Relaxed surfaces of SiGe7O16 (Cmmm)

Miller indices refer to the conventional cell with roughly a = 6.2 Å, b = 6.2 Å, c = 11.4 Å. A slab's termination, or an adsorbate's site, needn't be the most stable one. Unless it was free, the lattice is the bulk crystal's, which may come from another functional.

A (010) slab (28 Ge, 64 O and 4 Si atoms), relaxed in r2SCAN+rVV10:
96
Lattice="6.1736 0 0 0 11.3812 0 0 0 25.5811" pbc="T T F"
O 0 4.245 6.83
O 0 7.136 6.83
O 0 1.316 6.924
O 0 10.066 6.924
Ge 0 2.807 7.897
Ge 0 5.691 7.889
Ge 0 8.574 7.897
Si 0 0 7.978
O 1.906 0 8.02
O 4.268 0 8.02
O 1.936 2.826 8.02
O 4.237 2.826 8.02
O 1.937 5.691 8
O 4.237 5.691 8
O 1.936 8.555 8.02
O 4.237 8.555 8.02
Ge 3.087 1.398 8.324
Ge 3.087 4.259 8.308
Ge 3.087 7.123 8.308
Ge 3.087 9.984 8.324
O 0 1.342 9.276
O 0 4.251 9.272
O 0 7.131 9.272
O 0 10.039 9.276
O 3.087 1.346 10.125
O 3.087 4.25 10.098
O 3.087 7.131 10.098
O 3.087 10.035 10.125
Ge 0 1.386 11.126
Ge 0 4.256 11.108
Ge 0 7.126 11.108
Ge 0 9.995 11.126
O 1.263 0 11.237
O 4.911 0 11.237
O 1.209 2.819 11.229
O 4.965 2.819 11.229
O 1.212 5.691 11.222
O 4.962 5.691 11.222
O 1.209 8.563 11.229
O 4.965 8.563 11.229
Si 3.087 0 11.332
Ge 3.087 2.807 11.356
Ge 3.087 5.691 11.351
Ge 3.087 8.575 11.356
O 3.087 1.335 12.469
O 3.087 4.251 12.512
O 3.087 7.13 12.512
O 3.087 10.046 12.469
O 0 1.335 13.112
O 0 4.251 13.069
O 0 7.13 13.069
O 0 10.046 13.112
Si 0 0 14.249
Ge 0 2.807 14.225
Ge 0 5.691 14.23
Ge 0 8.575 14.225
O 1.824 0 14.345
O 4.349 0 14.345
O 1.878 2.819 14.352
O 4.296 2.819 14.352
O 1.875 5.691 14.359
O 4.299 5.691 14.359
O 1.878 8.563 14.352
O 4.296 8.563 14.352
Ge 3.087 1.386 14.455
Ge 3.087 4.256 14.473
Ge 3.087 7.126 14.473
Ge 3.087 9.995 14.455
O 0 1.346 15.456
O 0 4.25 15.484
O 0 7.131 15.484
O 0 10.035 15.456
O 3.087 1.342 16.305
O 3.087 4.251 16.309
O 3.087 7.131 16.309
O 3.087 10.039 16.305
Ge 0 1.398 17.257
Ge 0 4.259 17.273
Ge 0 7.123 17.273
Ge 0 9.984 17.257
O 1.181 0 17.561
Si 3.087 0 17.603
O 4.993 0 17.561
O 1.151 2.826 17.561
O 5.023 2.826 17.561
O 1.15 5.691 17.581
O 5.023 5.691 17.581
O 1.151 8.555 17.561
O 5.023 8.555 17.561
Ge 3.087 2.807 17.684
Ge 3.087 5.691 17.692
Ge 3.087 8.574 17.684
O 3.087 1.316 18.657
O 3.087 10.066 18.657
O 3.087 4.245 18.751
O 3.087 7.136 18.751

A (110) slab (21 Ge, 48 O and 3 Si atoms), relaxed in r2SCAN+rVV10 with the first 27 atoms held:
72
Lattice="4.3688 0 0 0 11.3812 0 0 0 26.5561" pbc="T T F"
O 3.064 0 10.869
O 0.823 1.338 11.34
O 0.845 4.247 11.319
O 0.845 7.134 11.319
O 0.823 10.043 11.34
Si 4.362 0 12.169
Ge 4.362 2.801 12.169
Ge 4.362 5.691 12.169
Ge 4.362 8.58 12.169
O 3.532 1.338 12.998
O 3.511 4.247 13.019
O 3.511 7.134 13.019
O 3.532 10.043 12.998
O 1.292 0 13.469
O 1.327 2.816 13.505
O 1.325 5.691 13.502
O 1.327 8.565 13.505
Ge 2.174 1.386 14.353
Ge 2.174 4.254 14.353
Ge 2.174 7.127 14.353
Ge 2.174 9.995 14.353
O 3.057 0 15.237
O 3.022 2.816 15.202
O 3.024 5.691 15.204
O 3.022 8.565 15.202
O 0.838 4.247 15.688
O 0.838 7.134 15.688
O 0.612 4.24 6.802
O 0.612 7.142 6.802
O 0.591 1.301 6.902
O 0.591 10.08 6.902
Ge 0.088 2.796 7.771
Ge 0.079 5.691 7.758
Ge 0.088 8.585 7.771
Si 0.087 0 7.881
O 3.375 4.245 8.54
O 3.375 7.136 8.54
O 3.401 1.336 8.579
O 3.401 10.046 8.579
O 1.237 0 9.15
O 1.271 2.817 9.167
O 1.263 5.691 9.151
O 1.271 8.564 9.167
Ge 2.186 1.394 9.99
Ge 2.179 4.257 9.966
Ge 2.179 7.124 9.966
Ge 2.186 9.987 9.99
O 3.028 2.825 10.825
O 3.033 5.691 10.811
O 3.028 8.556 10.825
O 0.814 1.339 15.718
O 0.814 10.042 15.718
Si 4.35 0 16.545
Ge 4.357 2.805 16.539
Ge 4.365 5.691 16.544
Ge 4.357 8.576 16.539
O 3.465 1.342 17.335
O 3.465 10.039 17.335
O 3.448 4.253 17.35
O 3.448 7.128 17.35
O 1.145 0 17.884
O 1.185 2.83 17.952
O 1.191 5.691 17.972
O 1.185 8.551 17.952
Ge 2.23 1.407 18.699
Ge 2.272 4.263 18.746
Ge 2.272 7.118 18.746
Ge 2.23 9.974 18.699
O 2.697 0 19.711
O 2.797 2.823 19.683
O 2.802 5.691 19.715
O 2.797 8.558 19.683

A (100) slab (28 Ge, 64 O and 4 Si atoms), relaxed in r2SCAN+rVV10:
96
Lattice="6.1832 0 0 0 11.3812 0 0 0 25.6591" pbc="T T F"
O 0 0 6.916
O 0 2.806 6.902
O 0 5.691 6.867
O 0 8.575 6.902
Ge 0 4.258 7.934
Ge 0 7.124 7.934
Ge 0 1.397 8.005
O 1.942 4.245 8.042
O 4.241 4.245 8.042
O 1.942 7.137 8.042
O 4.241 7.137 8.042
Ge 0 9.984 8.005
O 1.97 1.324 8.103
O 4.213 1.324 8.103
O 1.97 10.057 8.103
O 4.213 10.057 8.103
Ge 3.092 2.796 8.346
Ge 3.092 5.691 8.333
Ge 3.092 8.585 8.346
Si 3.092 0 8.419
O 0 2.825 9.33
O 0 5.691 9.308
O 0 8.556 9.33
O 0 0 9.419
O 3.092 0 10.1
O 3.092 2.82 10.141
O 3.092 5.691 10.125
O 3.092 8.561 10.141
Ge 0 5.691 11.148
Si 0 0 11.164
Ge 0 2.805 11.163
Ge 0 8.576 11.163
O 1.184 1.343 11.269
O 4.999 1.343 11.269
O 1.213 4.252 11.263
O 4.97 4.252 11.263
O 1.213 7.129 11.263
O 4.97 7.129 11.263
O 1.184 10.038 11.269
O 4.999 10.038 11.269
Ge 3.092 1.396 11.391
Ge 3.092 4.26 11.384
Ge 3.092 7.121 11.384
Ge 3.092 9.985 11.391
O 3.092 2.824 12.547
O 3.092 5.691 12.548
O 3.092 8.557 12.547
O 3.092 0 12.584
O 0 0 13.075
O 0 2.824 13.112
O 0 5.691 13.111
O 0 8.557 13.112
Ge 0 1.396 14.268
Ge 0 4.26 14.275
Ge 0 7.121 14.275
Ge 0 9.985 14.268
O 1.908 1.343 14.39
O 4.275 1.343 14.39
O 1.879 4.252 14.396
O 4.305 4.252 14.396
O 1.879 7.129 14.396
O 4.305 7.129 14.396
O 1.908 10.038 14.39
O 4.275 10.038 14.39
Si 3.092 0 14.495
Ge 3.092 2.805 14.496
Ge 3.092 5.691 14.511
Ge 3.092 8.576 14.496
O 0 2.82 15.518
O 0 5.691 15.534
O 0 8.561 15.518
O 0 0 15.559
O 3.092 0 16.24
O 3.092 2.825 16.329
O 3.092 8.556 16.329
O 3.092 5.691 16.351
Si 0 0 17.24
Ge 0 2.796 17.313
Ge 0 5.691 17.327
Ge 0 8.585 17.313
O 1.122 1.324 17.556
O 5.062 1.324 17.556
O 1.15 4.245 17.617
O 5.033 4.245 17.617
O 1.15 7.137 17.617
O 5.033 7.137 17.617
O 1.122 10.057 17.556
O 5.062 10.057 17.556
Ge 3.092 1.397 17.654
Ge 3.092 4.258 17.725
Ge 3.092 7.124 17.725
Ge 3.092 9.984 17.654
O 3.092 0 18.743
O 3.092 2.806 18.757
O 3.092 5.691 18.793
O 3.092 8.575 18.757

A (111) slab (21 Ge, 48 O and 3 Si atoms), relaxed in r2SCAN+rVV10 with the first 26 atoms held:
72
Lattice="4.3688 0 0 0.0068 12.1909 0 0 0 26.2018" pbc="T T F"
O 1.338 6.4 11.029
O 3.524 7.921 11.095
Ge 2.188 4.755 11.308
O 0.83 1.546 11.529
O 3.035 3.108 11.585
Si 0 0 11.823
O 1.34 9.083 12.061
O 3.546 10.645 12.117
Ge 2.188 7.436 12.338
O 0.851 4.27 12.552
O 3.037 5.79 12.618
Ge 4.369 2.615 12.827
O 1.305 11.725 13.037
O 3.539 0.952 13.076
Ge 2.188 10.114 13.366
O 0.851 6.965 13.586
O 3.035 8.475 13.645
Ge 4.369 5.313 13.862
O 1.334 2.15 14.079
O 3.517 3.661 14.139
Ge 2.181 0.512 14.359
O 0.83 9.673 14.649
O 3.071 11.091 14.688
Ge 4.369 8.01 14.898
O 1.331 4.835 15.107
O 3.517 6.355 15.173
O 1.663 7.929 6.829
O 3.167 4.955 7.209
O 0.564 2.959 7.363
Ge 2.298 6.408 7.506
O 3.489 0.33 7.799
O 1.512 10.65 7.823
Si 4.346 1.633 8.136
Ge 2.08 9.039 8.26
O 0.91 5.852 8.484
Ge 4.297 4.229 8.553
O 3.238 7.509 8.555
O 1.282 1.083 8.995
Ge 2.372 11.699 9.043
O 3.405 2.635 9.088
O 3.19 10.053 9.439
O 0.947 8.506 9.562
Ge 0.02 6.882 9.851
O 1.276 3.729 9.995
O 3.475 5.263 9.97
Ge 2.14 2.087 10.335
O 3.101 0.477 10.534
O 0.873 11.247 10.57
Ge 0.039 9.628 10.799
Ge 2.208 3.152 15.404
O 3.085 1.542 15.666
O 0.866 12.155 15.677
Si 4.315 10.604 15.867
O 1.28 7.483 16.221
O 3.454 9.067 16.182
Ge 2.199 5.872 16.351
O 3.119 4.253 16.634
O 0.979 2.692 16.734
Ge 0.091 1.055 17.078
O 1.109 10.06 17.094
O 3.495 11.605 17.104
O 1.035 5.234 17.639
Ge 2.07 8.505 17.627
O 3.08 6.897 17.7
Ge 4.251 3.7 17.932
Ge 2.106 11.145 18.115
O 3.629 2.105 18.333
O 1.221 0.382 18.428
Ge 0.087 6.326 18.694
O 2.747 9.685 18.863
O 0.962 7.767 18.994
O 3.824 4.804 19.364

A (110) slab (35 Ge, 80 O and 5 Si atoms), relaxed in r2SCAN+rVV10 with the first 48 atoms held:
120
Lattice="4.3688 0 0 0 11.3812 0 0 0 35.2937" pbc="T T F"
O 1.292 0 13.469
O 1.327 2.816 13.505
O 1.325 5.691 13.502
O 1.327 8.565 13.505
Ge 2.174 1.386 14.353
Ge 2.174 4.254 14.353
Ge 2.174 7.127 14.353
Ge 2.174 9.995 14.353
O 3.057 0 15.237
O 3.022 2.816 15.202
O 3.024 5.691 15.204
O 3.022 8.565 15.202
O 0.816 1.338 15.709
O 0.838 4.247 15.688
O 0.838 7.134 15.688
O 0.816 10.043 15.709
Si 4.355 0 16.538
Ge 4.355 2.801 16.538
Ge 4.355 5.691 16.538
Ge 4.355 8.58 16.538
O 3.525 1.338 17.366
O 3.504 4.247 17.388
O 3.504 7.134 17.388
O 3.525 10.043 17.366
O 1.285 0 17.838
O 1.32 2.816 17.873
O 1.318 5.691 17.871
O 1.32 8.565 17.873
Ge 2.167 1.386 18.722
Ge 2.167 4.254 18.722
Ge 2.167 7.127 18.722
Ge 2.167 9.995 18.722
O 3.05 0 19.606
O 3.015 2.816 19.571
O 3.017 5.691 19.573
O 3.015 8.565 19.571
O 0.81 1.338 20.078
O 0.831 4.247 20.056
O 0.831 7.134 20.056
O 0.81 10.043 20.078
Si 4.348 0 20.906
Ge 4.348 2.801 20.906
Ge 4.348 5.691 20.906
Ge 4.348 8.58 20.906
O 3.519 1.338 21.735
O 3.519 10.043 21.735
O 3.497 4.247 21.757
O 3.497 7.134 21.757
O 0.619 4.238 6.802
O 0.619 7.143 6.802
O 0.593 1.3 6.906
O 0.593 10.081 6.906
Ge 0.09 2.796 7.772
Ge 0.084 5.691 7.753
Ge 0.09 8.585 7.772
Si 0.087 0 7.885
O 3.376 4.245 8.533
O 3.376 7.137 8.533
O 3.401 1.335 8.58
O 3.401 10.047 8.58
O 1.264 5.691 9.149
O 1.236 0 9.156
O 1.271 2.817 9.169
O 1.271 8.564 9.169
Ge 2.187 1.394 9.993
Ge 2.182 4.257 9.961
Ge 2.182 7.124 9.961
Ge 2.187 9.987 9.993
O 3.034 2.827 10.82
O 3.041 5.691 10.801
O 3.034 8.554 10.82
O 3.067 0 10.872
O 0.829 1.341 11.348
O 0.855 4.251 11.32
O 0.855 7.131 11.32
O 0.829 10.04 11.348
Si 4.363 0 12.173
Ge 4.364 2.806 12.166
Ge 4.365 5.691 12.16
Ge 4.364 8.575 12.166
O 3.531 1.341 12.995
O 3.508 4.251 13.012
O 3.508 7.131 13.012
O 3.531 10.04 12.995
O 1.275 0 22.212
O 1.31 2.818 22.249
O 1.309 5.691 22.246
O 1.31 8.563 22.249
Ge 2.16 1.388 23.092
Ge 2.166 4.257 23.095
Ge 2.166 7.124 23.095
Ge 2.16 9.994 23.092
O 3.017 2.817 23.934
O 3.026 5.691 23.935
O 3.017 8.564 23.934
O 3.047 0 23.966
O 0.838 4.251 24.447
O 0.838 7.13 24.447
O 0.804 1.34 24.461
O 0.804 10.041 24.461
Si 4.336 0 25.283
Ge 4.345 2.806 25.28
Ge 4.354 5.691 25.292
Ge 4.345 8.576 25.28
O 3.448 1.342 26.07
O 3.43 4.253 26.089
O 3.43 7.128 26.089
O 3.448 10.039 26.07
O 1.129 0 26.625
O 1.168 2.829 26.698
O 1.172 5.691 26.727
O 1.168 8.553 26.698
Ge 2.216 1.407 27.438
Ge 2.216 9.974 27.438
Ge 2.259 4.263 27.49
Ge 2.259 7.118 27.49
O 2.686 0 28.448
O 2.787 2.821 28.422
O 2.787 8.56 28.422
O 2.798 5.691 28.455

A (010) slab (42 Ge, 96 O and 6 Si atoms), relaxed in r2SCAN+rVV10 with the first 48 atoms held:
144
Lattice="6.1736 0 0 0 11.3812 0 0 0 31.7642" pbc="T T F"
O 0 4.247 13.133
O 0 7.134 13.133
O 0 1.338 13.163
O 0 10.043 13.163
Si 0 0 14.336
O 1.837 0 14.336
O 4.336 0 14.336
Ge 3.087 1.386 14.336
Ge 0 2.801 14.336
O 1.888 2.816 14.336
O 4.286 2.816 14.336
Ge 3.087 4.254 14.336
Ge 0 5.691 14.336
O 1.884 5.691 14.336
O 4.289 5.691 14.336
Ge 3.087 7.127 14.336
Ge 0 8.58 14.336
O 1.888 8.565 14.336
O 4.286 8.565 14.336
Ge 3.087 9.995 14.336
O 0 1.338 15.509
O 0 4.247 15.539
O 0 7.134 15.539
O 0 10.043 15.509
O 3.087 4.247 16.225
O 3.087 7.134 16.225
O 3.087 1.338 16.255
O 3.087 10.043 16.255
O 1.249 0 17.428
Si 3.087 0 17.428
O 4.924 0 17.428
Ge 0 1.386 17.428
O 1.199 2.816 17.428
Ge 3.087 2.801 17.428
O 4.974 2.816 17.428
Ge 0 4.254 17.428
O 1.203 5.691 17.428
Ge 3.087 5.691 17.428
O 4.971 5.691 17.428
Ge 0 7.127 17.428
O 1.199 8.565 17.428
Ge 3.087 8.58 17.428
O 4.974 8.565 17.428
Ge 0 9.995 17.428
O 3.087 1.338 18.601
O 3.087 4.247 18.631
O 3.087 7.134 18.631
O 3.087 10.043 18.601
O 0 4.245 6.873
O 0 7.136 6.873
O 0 1.318 6.96
O 0 10.063 6.96
Ge 0 2.806 7.942
Ge 0 5.691 7.936
Ge 0 8.575 7.942
Si 0 0 8.011
O 1.906 0 8.02
O 4.268 0 8.02
O 1.937 2.826 8.016
O 4.236 2.826 8.016
O 1.938 5.691 7.994
O 4.236 5.691 7.994
O 1.937 8.556 8.016
O 4.236 8.556 8.016
Ge 3.087 1.397 8.304
Ge 3.087 4.258 8.282
Ge 3.087 7.123 8.282
Ge 3.087 9.984 8.304
O 0 1.343 9.315
O 0 4.251 9.319
O 0 7.13 9.319
O 0 10.039 9.315
O 3.087 1.344 10.106
O 3.087 4.25 10.073
O 3.087 7.131 10.073
O 3.087 10.038 10.106
Ge 0 1.386 11.188
O 1.214 2.818 11.249
O 4.96 2.818 11.249
Ge 0 4.255 11.179
O 1.217 5.691 11.247
O 4.957 5.691 11.247
Ge 0 7.126 11.179
O 1.214 8.563 11.249
O 4.96 8.563 11.249
Ge 0 9.995 11.188
O 1.268 0 11.254
Si 3.087 0 11.301
O 4.905 0 11.254
Ge 3.087 2.805 11.311
Ge 3.087 5.691 11.302
Ge 3.087 8.577 11.311
O 3.087 1.337 12.435
O 3.087 10.044 12.435
O 3.087 4.25 12.464
O 3.087 7.132 12.464
O 0 1.337 19.329
O 0 4.25 19.3
O 0 7.132 19.3
O 0 10.044 19.329
Si 0 0 20.463
O 1.818 0 20.51
O 4.355 0 20.51
Ge 0 2.805 20.454
O 1.873 2.818 20.515
O 4.301 2.818 20.515
Ge 0 5.691 20.462
O 1.87 5.691 20.517
O 4.304 5.691 20.517
Ge 0 8.577 20.454
O 1.873 8.563 20.515
O 4.301 8.563 20.515
Ge 3.087 1.386 20.576
Ge 3.087 4.255 20.585
Ge 3.087 7.126 20.585
Ge 3.087 9.995 20.576
O 0 1.344 21.658
O 0 4.25 21.692
O 0 7.131 21.692
O 0 10.038 21.658
O 3.087 1.343 22.449
O 3.087 4.251 22.446
O 3.087 7.13 22.446
O 3.087 10.039 22.449
Ge 0 1.397 23.46
Ge 0 4.258 23.483
Ge 0 7.123 23.483
Ge 0 9.984 23.46
O 1.181 0 23.744
O 4.993 0 23.744
O 1.15 2.826 23.748
O 5.024 2.826 23.748
O 1.15 8.556 23.748
O 5.024 8.556 23.748
Si 3.087 0 23.753
Ge 3.087 2.806 23.822
O 1.149 5.691 23.77
Ge 3.087 5.691 23.828
O 5.024 5.691 23.77
Ge 3.087 8.575 23.822
O 3.087 1.318 24.804
O 3.087 10.063 24.804
O 3.087 4.245 24.891
O 3.087 7.136 24.891

A (100) slab (42 Ge, 96 O and 6 Si atoms), relaxed in r2SCAN+rVV10 with the first 48 atoms held:
144
Lattice="6.1832 0 0 0 11.3812 0 0 0 31.8327" pbc="T T F"
O 0 0 13.124
O 0 2.816 13.174
O 0 5.691 13.17
O 0 8.565 13.174
Si 3.092 0 14.373
O 1.919 1.338 14.373
O 4.264 1.338 14.373
Ge 0 1.386 14.373
Ge 3.092 2.801 14.373
O 1.888 4.247 14.373
O 4.295 4.247 14.373
Ge 0 4.254 14.373
Ge 3.092 5.691 14.373
Ge 0 7.127 14.373
O 1.888 7.134 14.373
O 4.295 7.134 14.373
Ge 3.092 8.58 14.373
Ge 0 9.995 14.373
O 1.919 10.043 14.373
O 4.264 10.043 14.373
O 0 0 15.622
O 0 2.816 15.572
O 0 5.691 15.575
O 0 8.565 15.572
O 3.092 0 16.21
O 3.092 2.816 16.261
O 3.092 5.691 16.257
O 3.092 8.565 16.261
Si 0 0 17.46
O 1.173 1.338 17.46
O 5.01 1.338 17.46
Ge 3.092 1.386 17.46
Ge 0 2.801 17.46
O 1.203 4.247 17.46
O 4.98 4.247 17.46
Ge 3.092 4.254 17.46
Ge 0 5.691 17.46
O 1.203 7.134 17.46
Ge 3.092 7.127 17.46
O 4.98 7.134 17.46
Ge 0 8.58 17.46
O 1.173 10.043 17.46
Ge 3.092 9.995 17.46
O 5.01 10.043 17.46
O 3.092 0 18.709
O 3.092 2.816 18.659
O 3.092 5.691 18.662
O 3.092 8.565 18.659
O 0 2.806 6.943
O 0 5.691 6.909
O 0 8.575 6.943
O 0 0 6.953
Ge 0 1.396 8.045
O 1.943 4.244 8.037
O 4.24 4.244 8.037
Ge 0 4.257 7.979
Ge 0 7.124 7.979
O 1.943 7.137 8.037
O 4.24 7.137 8.037
Ge 0 9.985 8.045
O 1.971 1.323 8.1
O 4.212 1.323 8.1
O 1.971 10.058 8.1
O 4.212 10.058 8.1
Ge 3.092 2.795 8.321
Ge 3.092 5.691 8.305
Ge 3.092 8.586 8.321
Si 3.092 0 8.401
O 0 2.825 9.374
O 0 5.691 9.354
O 0 8.556 9.374
O 0 0 9.455
O 3.092 0 10.085
O 3.092 2.818 10.117
O 3.092 5.691 10.099
O 3.092 8.563 10.117
Si 0 0 11.224
Ge 0 2.804 11.23
Ge 0 5.691 11.217
Ge 0 8.577 11.23
O 1.189 1.342 11.292
O 4.994 1.342 11.292
O 1.218 4.251 11.287
Ge 3.092 4.259 11.335
O 4.966 4.251 11.287
O 1.218 7.13 11.287
Ge 3.092 7.123 11.335
O 4.966 7.13 11.287
O 1.189 10.039 11.292
O 4.994 10.039 11.292
Ge 3.092 1.394 11.354
Ge 3.092 9.987 11.354
O 3.092 2.823 12.501
O 3.092 5.691 12.499
O 3.092 8.558 12.501
O 3.092 0 12.557
O 0 0 19.276
O 0 2.823 19.332
O 0 5.691 19.334
O 0 8.558 19.332
O 1.903 1.342 20.54
O 4.28 1.342 20.54
Ge 0 1.394 20.478
Ge 0 4.259 20.497
O 1.874 4.251 20.546
O 4.309 4.251 20.546
Ge 0 7.123 20.497
O 1.874 7.13 20.546
O 4.309 7.13 20.546
Ge 0 9.987 20.478
O 1.903 10.039 20.54
O 4.28 10.039 20.54
Si 3.092 0 20.608
Ge 3.092 2.804 20.603
Ge 3.092 5.691 20.616
Ge 3.092 8.577 20.603
O 0 0 21.747
O 0 2.818 21.716
O 0 5.691 21.733
O 0 8.563 21.716
O 3.092 0 22.378
O 3.092 2.825 22.459
O 3.092 5.691 22.479
O 3.092 8.556 22.459
Si 0 0 23.431
Ge 0 2.795 23.511
Ge 0 5.691 23.528
Ge 0 8.586 23.511
O 1.121 1.323 23.733
O 5.063 1.323 23.733
O 1.121 10.058 23.733
O 5.063 10.058 23.733
Ge 3.092 1.396 23.788
O 1.149 4.244 23.795
O 5.034 4.244 23.795
O 1.149 7.137 23.795
O 5.034 7.137 23.795
Ge 3.092 9.985 23.788
Ge 3.092 4.257 23.853
Ge 3.092 7.124 23.853
O 3.092 0 24.88
O 3.092 2.806 24.89
O 3.092 5.691 24.923
O 3.092 8.575 24.89
